Relaxed structures: Rb2ZrI3Br3

Hydrostatic pressure was applied to Rb2ZrI3Br3. The atoms and the lattice relaxed at each pressure.

Rb2ZrI3Br3 (R-3m), unstable to distortion according to a learned potential, relaxed in HSE06 (VASP):
{"group": "R-3m", "cell": {"a": 8.134, "c": 39.121}, "sites": [["Br", "18h", 0.0263, 0.5131, 0.3731], ["I", "18h", 0.0058, 0.5029, 0.8791], ["Rb", "6c", 0, 0, 0.1246], ["Rb", "6c", 0, 0, 0.3731], ["Zr", "6c", 0, 0, 0.2562]]}

Rb2ZrI3Br3 (R-3m), unstable to distortion according to a learned potential, relaxed in PBEsol (Quantum ESPRESSO):
{"group": "R-3m", "cell": {"a": 7.909, "c": 38.019}, "sites": [["Br", "18h", 0.0175, 0.5088, 0.3724], ["I", "18h", 0.0005, 0.5002, 0.1221], ["Rb", "6c", 0, 0, 0.1247], ["Rb", "6c", 0, 0, 0.373], ["Zr", "6c", 0, 0, 0.2562]]}

Rb2ZrI3Br3 (R-3m), unstable to distortion according to a learned potential, relaxed in r2SCAN (VASP):
{"group": "R-3m", "cell": {"a": 8.051, "c": 38.733}, "sites": [["Br", "18h", 0.0212, 0.5106, 0.8726], ["I", "18h", 0.0022, 0.5011, 0.3785], ["Rb", "6c", 0, 0, 0.1274], ["Rb", "6c", 0, 0, 0.3767], ["Zr", "6c", 0, 0, 0.2439]]}

Rb2ZrI3Br3 (R-3m), at 1 GPa, relaxed in HSE06 (VASP):
{"group": "R-3m", "cell": {"a": 7.883, "c": 38.088}, "sites": [["Br", "18h", 0.0155, 0.5078, 0.8726], ["I", "18h", 0.0003, 0.5002, 0.6222], ["Rb", "6c", 0, 0, 0.127], ["Rb", "6c", 0, 0, 0.3776], ["Zr", "6c", 0, 0, 0.244]]}

Rb2ZrI3Br3 (R-3m), at 1 GPa, relaxed in PBEsol (Quantum ESPRESSO):
{"group": "R-3m", "cell": {"a": 7.712, "c": 37.218}, "sites": [["Br", "18h", 0.0084, 0.5042, 0.872], ["I", "18h", 0.0046, 0.5023, 0.6231], ["Rb", "6c", 0, 0, 0.127], ["Rb", "6c", 0, 0, 0.3781], ["Zr", "6c", 0, 0, 0.2439]]}

Rb2ZrI3Br3 (R-3m), at 1 GPa, relaxed in r2SCAN (VASP):
{"group": "R-3m", "cell": {"a": 7.848, "c": 37.889}, "sites": [["Br", "18h", 0.0124, 0.5062, 0.3722], ["I", "18h", 0.0021, 0.501, 0.1224], ["Rb", "6c", 0, 0, 0.121], ["Rb", "6c", 0, 0, 0.3727], ["Zr", "6c", 0, 0, 0.2561]]}

Rb2ZrI3Br3 (R-3m), at 2 GPa, relaxed in HSE06 (VASP):
{"group": "R-3m", "cell": {"a": 7.73, "c": 37.443}, "sites": [["Br", "18h", 0.0089, 0.5044, 0.8723], ["I", "18h", 0.0034, 0.5017, 0.6229], ["Rb", "6c", 0, 0, 0.127], ["Rb", "6c", 0, 0, 0.3784], ["Zr", "6c", 0, 0, 0.2439]]}

Rb2ZrI3Br3 (R-3m), at 2 GPa, relaxed in PBEsol (Quantum ESPRESSO):
{"group": "R-3m", "cell": {"a": 7.584, "c": 36.68}, "sites": [["Br", "18h", 0.0025, 0.5012, 0.3717], ["I", "18h", 0.0068, 0.5034, 0.1236], ["Rb", "6c", 0, 0, 0.1214], ["Rb", "6c", 0, 0, 0.373], ["Zr", "6c", 0, 0, 0.2563]]}

Rb2ZrI3Br3 (R-3m), at 2 GPa, relaxed in r2SCAN (VASP):
{"group": "R-3m", "cell": {"a": 7.714, "c": 37.328}, "sites": [["Br", "18h", 0.0064, 0.5032, 0.8719], ["I", "18h", 0.0044, 0.5022, 0.623], ["Rb", "6c", 0, 0, 0.1273], ["Rb", "6c", 0, 0, 0.3792], ["Zr", "6c", 0, 0, 0.2438]]}

Rb2ZrI3Br3 (R-3m), at 3 GPa, relaxed in HSE06 (VASP):
{"group": "R-3m", "cell": {"a": 7.616, "c": 36.949}, "sites": [["Br", "18h", 0.0038, 0.5019, 0.872], ["I", "18h", 0.0054, 0.5027, 0.6234], ["Rb", "6c", 0, 0, 0.127], ["Rb", "6c", 0, 0, 0.3786], ["Zr", "6c", 0, 0, 0.2437]]}

Rb2ZrI3Br3 (R-3m), at 3 GPa, relaxed in PBEsol (Quantum ESPRESSO):
{"group": "R-3m", "cell": {"a": 7.487, "c": 36.26}, "sites": [["Br", "18h", 0.002, 0.501, 0.1285], ["I", "18h", 0.0082, 0.5041, 0.6239], ["Rb", "6c", 0, 0, 0.1269], ["Rb", "6c", 0, 0, 0.3787], ["Zr", "6c", 0, 0, 0.2434]]}

Rb2ZrI3Br3 (R-3m), at 3 GPa, relaxed in r2SCAN (VASP):
{"group": "R-3m", "cell": {"a": 7.612, "c": 36.887}, "sites": [["Br", "18h", 0.0019, 0.5009, 0.3717], ["I", "18h", 0.006, 0.503, 0.1234], ["Rb", "6c", 0, 0, 0.1208], ["Rb", "6c", 0, 0, 0.3728], ["Zr", "6c", 0, 0, 0.2564]]}
